Relaxed point defects in BaAc5Te8 (I-4)

Each is one defect in a periodic cell, named by the atoms that it adds and removes. Nearby atoms may have rearranged, and its site needn't be the most stable one. Unless it was free, the lattice is the bulk crystal's, which may come from another functional.

One Ac vacancy (Ac19Ba4Te32), relaxed in r2SCAN+rVV10:
55
Lattice="0 10.0126 -9.996 10.0126 0 -9.996 0 -10.0126 -9.996" pbc="T T T"
Te 9.243 -1.789 -26.965
Ac 8.722 -2.512 -23.735
Te 8.242 0.749 -23.051
Ac 5.006 0 -22.491
Te 5.756 -3.235 -21.932
Ac 7.577 -6.246 -21.168
Ac 7.518 3.716 -21.248
Te 9.225 -3.272 -20.561
Te 9.217 6.703 -20.51
Ba 10.003 0.002 -20.005
Te 3.336 -0.783 -19.505
Te 6.676 0.783 -19.505
Ac 6.375 -2.546 -18.693
Ac 3.638 2.546 -18.693
Ac 6.251 7.497 -18.707
Te 6.716 -5.792 -18.004
Te 3.217 -4.237 -18.017
Te 6.795 4.237 -18.017
Te 9.227 -1.709 -16.982
Te 0.786 1.709 -16.982
Ac 7.552 -8.644 -16.293
Ac 2.491 -1.244 -16.279
Ac 7.522 1.244 -16.279
Te 4.224 -8.343 -15.481
Te 5.76 -1.701 -15.487
Te 4.253 1.701 -15.487
Te 5.789 8.343 -15.481
Ba 5.004 -5.016 -14.981
Ba 5.008 5.016 -14.981
Te 1.696 -4.211 -14.477
Te 8.316 4.211 -14.477
Te 8.278 -5.794 -14.425
Te 1.734 5.794 -14.425
Ac 8.773 -2.57 -13.819
Ac 1.239 2.57 -13.819
Ac 1.291 -7.501 -13.739
Te 1.772 -0.728 -13.05
Te 8.241 0.728 -13.05
Ac 5.006 0 -12.495
Te 4.257 -6.777 -11.935
Te 5.735 -3.235 -11.94
Te 4.278 3.235 -11.94
Ac 2.495 6.297 -11.252
Ac 2.436 -3.767 -11.172
Te 0.787 -6.74 -10.565
Te 0.795 3.31 -10.514
Te 3.305 -0.753 -9.503
Te 6.707 0.753 -9.503
Ac 3.762 2.515 -8.711
Te 3.297 -4.221 -8.008
Ac 0 5.006 -7.497
Te 0.77 1.789 -6.973
Ac 2.46 -1.368 -6.297
Te 1.771 -0.749 -3.059
Ba 0.01 -0.002 -0.013

One Te vacancy (Ac20Ba4Te31), relaxed in r2SCAN+rVV10:
55
Lattice="0 10.0126 -9.996 10.0126 0 -9.996 0 -10.0126 -9.996" pbc="T T T"
Te 9.243 -1.73 -26.953
Ac 8.743 -2.509 -23.72
Te 8.233 0.748 -23.042
Ac 5.004 -0.002 -22.487
Te 5.795 -3.256 -21.952
Ac 7.564 3.702 -21.273
Te 9.261 -3.25 -20.468
Te 9.319 6.526 -20.472
Te 3.315 -0.775 -19.492
Te 6.716 0.772 -19.496
Ac 6.29 -2.488 -18.722
Ac 3.753 2.496 -18.719
Ac 6.3 7.513 -18.722
Te 3.216 -4.266 -18.055
Te 6.789 -5.758 -18.036
Te 6.792 4.235 -18.037
Ac 10.001 5.05 -17.407
Te 9.258 -1.742 -16.941
Te 0.767 1.783 -16.923
Ac 7.495 -8.748 -16.264
Ac 2.518 -1.243 -16.26
Ac 7.526 1.264 -16.263
Te 5.786 -1.7 -15.487
Te 4.246 1.699 -15.473
Te 5.763 8.295 -15.498
Te 4.223 -8.33 -15.431
Ba 5.001 -5.001 -14.978
Ba 4.993 4.992 -14.972
Te 8.301 -5.772 -14.517
Te 1.698 -4.221 -14.486
Te 8.312 4.223 -14.489
Te 1.688 5.793 -14.515
Ac 1.258 -7.506 -13.751
Ac 8.76 -2.522 -13.699
Ac 1.206 2.532 -13.688
Te 1.773 -0.743 -13.042
Te 8.255 0.756 -13.038
Ac 5.012 0.032 -12.496
Te 4.272 -6.761 -11.93
Te 5.788 -3.223 -11.942
Te 4.059 3.239 -11.879
Ac 2.493 -3.728 -11.26
Ac 7.465 3.737 -11.273
Ac 2.534 6.297 -11.302
Te 0.754 -6.706 -10.501
Ba 0.035 0.117 -10.045
Ba 0 9.969 -10.007
Te 3.322 -0.757 -9.508
Te 6.728 0.781 -9.522
Ac 3.842 2.48 -8.642
Te 3.255 -4.243 -8.043
Ac 0.005 -5.001 -7.495
Te 0.783 1.826 -7.074
Ac 2.503 -1.234 -6.277
Te 1.758 -0.757 -3.042
